Relaxed point defects in AuTaO3 (C2/m)

Each is one defect in a periodic cell, named by the atoms that it adds and removes. Nearby atoms may have rearranged, and its site needn't be the most stable one. Unless it was free, the lattice is the bulk crystal's, which may come from another functional.

One interstitial H atom (Au12HO36Ta12, charge -1), loosely relaxed in r2SCAN:
61
Lattice="9.5658 0 0.0479 4.7847 -4.3129 -7.1864 0.0018 8.6257 -7.2103" pbc="T T T"
O 11.401 4.271 -13.947
Au 8.441 4.255 -13.089
O 13.461 2.909 -12.463
Ta 11.917 4.299 -12.212
H 8.96 4.216 -11.628
O 6.027 1.37 -11.461
O 10.868 5.759 -11.456
O 10.917 2.843 -11.38
O 5.966 4.311 -11.047
Ta 9.507 1.783 -10.756
Ta 4.836 2.63 -10.787
Ta 4.804 6.002 -10.807
O 8.279 -0.007 -10.375
O 3.486 4.318 -10.408
O 13.106 1.447 -9.974
O 8.268 5.737 -9.971
O 8.287 2.901 -9.874
Ta 11.971 0.081 -9.259
Ta 7.141 4.337 -9.214
O 10.398 7.225 -9.057
O 10.465 -1.411 -9.012
O 10.417 1.395 -9.001
O 5.67 2.913 -8.973
O 5.646 5.775 -9.006
Au 7.3 -0.026 -8.593
Au 2.526 4.331 -8.611
O 12.546 0.033 -7.545
O 7.733 4.391 -7.5
Au 4.79 -2.871 -7.193
Au 9.523 -1.54 -7.162
Au 9.487 1.474 -7.156
Au 4.707 5.898 -7.153
Au 4.746 2.857 -7.141
Au 9.566 7.145 -7.15
O 6.45 -0.001 -6.796
O 1.702 4.33 -6.798
Au 11.699 -0.001 -5.756
Au 6.927 4.379 -5.696
O 3.888 -2.976 -5.338
O 8.578 -1.354 -5.302
O 8.563 1.429 -5.307
O 3.821 2.915 -5.299
O 3.816 5.66 -5.263
Ta 7.069 0.031 -5.098
Ta 2.319 4.276 -5.098
O 5.996 -1.373 -4.3
O 5.977 1.423 -4.304
O 1.18 2.902 -4.333
O 10.704 -0.014 -3.983
O 5.979 4.349 -3.898
Ta 9.5 -1.765 -3.6
Ta 9.478 1.737 -3.551
Ta 4.735 2.593 -3.521
O 8.254 0.009 -3.213
O 3.471 -1.44 -2.958
O 3.456 1.385 -2.947
O 8.261 2.953 -2.844
Ta 2.347 -0.058 -2.206
O 0.857 1.393 -1.899
Au 7.347 -0.016 -1.39
O 3.001 -0.01 -0.575

One interstitial H atom (Au12HO36Ta12, atomic moments summing to 0.9 μB), loosely relaxed in r2SCAN:
61
Lattice="9.5658 0 0.0479 4.7847 -4.3129 -7.1864 0.0018 8.6257 -7.2103" pbc="T T T"
O 11.363 4.268 -13.939
Au 8.478 4.252 -13.129
O 13.46 2.911 -12.461
Ta 11.929 4.297 -12.21
H 8.998 4.209 -11.679
O 6.035 1.388 -11.462
O 10.845 5.74 -11.46
O 10.896 2.858 -11.381
O 5.97 4.318 -11.043
Ta 4.83 2.627 -10.778
Ta 4.795 6.004 -10.803
Ta 9.524 1.765 -10.719
O 8.281 0.005 -10.38
O 3.487 4.318 -10.402
O 13.108 1.437 -9.972
O 8.265 5.726 -9.999
O 8.304 2.922 -9.899
Ta 11.982 0.066 -9.252
Ta 7.136 4.341 -9.218
O 10.445 -1.412 -8.997
O 10.431 1.391 -8.984
O 5.677 2.911 -8.971
O 5.627 5.779 -8.979
O 10.405 7.229 -9.049
Au 7.312 -0.033 -8.591
Au 2.533 4.341 -8.604
O 12.558 0.015 -7.539
O 7.722 4.404 -7.503
Au 4.776 -2.872 -7.198
Au 9.507 -1.535 -7.15
Au 9.49 1.469 -7.149
Au 4.75 2.865 -7.143
Au 4.698 5.891 -7.122
Au 9.565 7.148 -7.147
O 6.461 -0.022 -6.798
O 1.71 4.345 -6.796
Au 11.697 -0.009 -5.763
Au 6.924 4.385 -5.699
O 3.882 -2.971 -5.337
O 8.577 -1.393 -5.304
O 8.563 1.408 -5.309
O 3.828 2.941 -5.302
O 3.82 5.7 -5.26
Ta 7.063 0.02 -5.093
Ta 2.311 4.284 -5.092
O 6 -1.386 -4.293
O 5.97 1.414 -4.31
O 1.172 2.912 -4.339
O 10.705 -0.013 -3.989
O 5.989 4.342 -3.892
Ta 9.506 -1.754 -3.578
Ta 9.474 1.736 -3.558
Ta 4.74 2.594 -3.531
O 8.249 0.001 -3.21
O 3.463 -1.434 -2.965
O 3.446 1.401 -2.96
O 8.248 2.936 -2.845
Ta 2.347 -0.043 -2.224
O 0.848 1.39 -1.903
Au 7.347 -0.023 -1.375
O 3.019 -0.001 -0.597

One interstitial H atom (Au32HO96Ta32, charge +1), loosely relaxed in r2SCAN:
161
Lattice="-0.0036 0 14.4206 -9.5676 8.6257 7.1624 -9.5676 -8.6257 7.1624" pbc="T T T"
Ta -2.483 -0.028 2.056
O -3.556 -1.413 2.838
O -3.55 1.387 2.837
O -1.251 0.041 3.941
O -3.863 -2.91 5.311
O -3.855 2.901 5.31
Au -7.004 -4.316 5.727
Au -2.212 0.028 5.748
Au -6.991 4.319 5.74
O -6.531 -0.002 6.791
Au -4.778 -2.822 7.179
Au -4.783 2.829 7.178
O -7.828 -4.299 7.536
O -3.031 -0.003 7.562
O -7.806 4.337 7.557
Au -7.354 0.005 8.602
O -10.552 -7.176 8.941
O -5.702 -2.9 9.045
O -10.489 -1.402 9.013
O -10.492 1.406 9.016
O -5.711 2.925 9.044
O -10.48 7.265 9.025
Ta -7.194 -4.282 9.227
Ta -11.986 -0.003 9.211
Ta -2.436 -0.009 9.27
Ta -7.207 4.326 9.261
O -8.331 -5.677 10.026
O -8.318 -2.913 10.032
O -13.103 -1.389 10.008
O -13.102 1.385 10.007
O -8.332 2.945 10.042
O -3.542 -1.393 10.069
O -3.553 1.382 10.056
O -8.306 5.746 10.062
O -13.104 -4.318 10.372
O -8.324 0.005 10.397
O -13.107 4.308 10.377
Ta -9.627 -6.873 10.597
Ta -4.785 -2.573 10.799
Ta -9.572 -1.73 10.756
Ta -9.569 1.737 10.752
Ta -4.793 2.568 10.787
Ta -9.585 6.905 10.767
O -10.813 0 11.115
O -6.018 4.313 11.144
O -6.038 -4.303 11.151
O -1.249 -0.002 11.169
O -10.802 -5.715 11.459
O -10.806 -2.936 11.47
O -6.035 -1.395 11.52
O -6.035 1.381 11.504
O -10.812 2.928 11.48
O -10.809 5.713 11.487
Ta -11.925 -4.32 12.264
Ta -7.157 0.002 12.303
Ta -11.932 4.307 12.272
O -13.414 -2.92 12.471
O -3.863 -2.913 12.534
O -8.646 -1.408 12.498
O -8.65 1.404 12.497
O -13.43 2.912 12.476
O -3.857 2.906 12.519
O -8.673 7.339 12.503
O -8.566 -7.024 12.55
H -8.053 -6.168 12.647
Au -6.994 -4.296 12.944
Au -11.782 -0.001 12.91
Au -6.991 4.318 12.94
Au -2.225 -0.012 12.964
O -11.306 -4.323 13.962
O -16.118 0.003 13.961
O -6.539 0.004 14.001
O -11.327 4.31 13.975
Au -14.34 -2.827 14.335
Au -14.36 2.832 14.34
Au -9.604 -7.112 14.398
Au -4.781 -2.829 14.396
Au -9.57 -1.485 14.359
Au -9.569 1.491 14.362
Au -4.783 2.829 14.385
Au -9.581 7.174 14.369
O -7.823 -4.326 14.744
O -12.603 0.009 14.721
O -7.818 4.32 14.75
O -3.066 -0.031 14.769
Au -12.125 -4.322 15.773
Au -16.932 0.049 15.778
Au -7.359 0.004 15.813
Au -12.144 4.314 15.79
O -10.517 -7.226 16.242
O -15.262 -2.905 16.202
O -5.714 -2.917 16.248
O -10.488 -1.4 16.224
O -10.491 1.414 16.227
O -15.278 2.92 16.21
O -10.498 7.219 16.233
O -5.709 2.912 16.251
Ta -11.971 0.01 16.415
Ta -7.213 -4.319 16.453
Ta -7.208 4.313 16.451
O -8.327 -5.706 17.237
O -8.325 -2.927 17.238
O -13.078 -1.392 17.212
O -13.115 1.372 17.227
O -8.325 2.928 17.247
O -8.323 5.702 17.247
O -13.09 -4.325 17.574
O -8.326 0 17.609
O -17.893 0.07 17.597
O -13.113 4.308 17.589
Ta -14.282 -2.619 17.909
Ta -14.336 2.582 17.938
Ta -9.568 -6.898 17.968
Ta -4.813 -2.597 18.005
Ta -9.57 -1.739 17.97
Ta -9.564 1.735 17.971
Ta -4.8 2.58 17.999
Ta -9.569 6.885 17.971
O -6.041 -4.319 18.348
O -10.81 -0.001 18.326
O -6.031 4.31 18.357
O -10.806 -5.71 18.7
O -10.809 -2.936 18.69
O -15.539 -1.423 18.676
O -6.038 -1.391 18.716
O -15.616 1.421 18.678
O -6.033 1.382 18.716
O -10.815 2.918 18.697
O -10.816 5.698 18.696
Ta -16.629 -0.067 19.406
Ta -11.917 -4.323 19.498
Ta -7.154 0 19.514
Ta -11.922 4.308 19.49
O -8.632 -7.222 19.696
O -13.413 -2.923 19.684
O -8.645 -1.408 19.707
O -8.645 1.404 19.712
O -13.432 2.91 19.69
O -8.647 7.225 19.711
Au -11.782 -0.003 20.122
O -16.119 -0.011 21.135
O -11.295 -4.322 21.194
O -11.314 4.311 21.191
Au -9.584 -7.124 21.527
Au -14.344 -2.831 21.548
Au -9.571 -1.487 21.57
Au -9.569 1.486 21.576
Au -14.344 2.821 21.555
Au -9.566 7.158 21.575
O -12.608 -0.001 21.933
Au -12.137 -4.311 22.998
Au -16.934 0.007 22.953
Au -12.137 4.312 23.002
O -15.274 -2.911 23.413
O -15.277 2.907 23.413
O -17.887 -0.006 24.765
Ta -14.346 -2.582 25.148
Ta -14.349 2.568 25.151
O -15.59 -1.399 25.887
O -15.591 1.381 25.879
Ta -16.705 -0.01 26.668
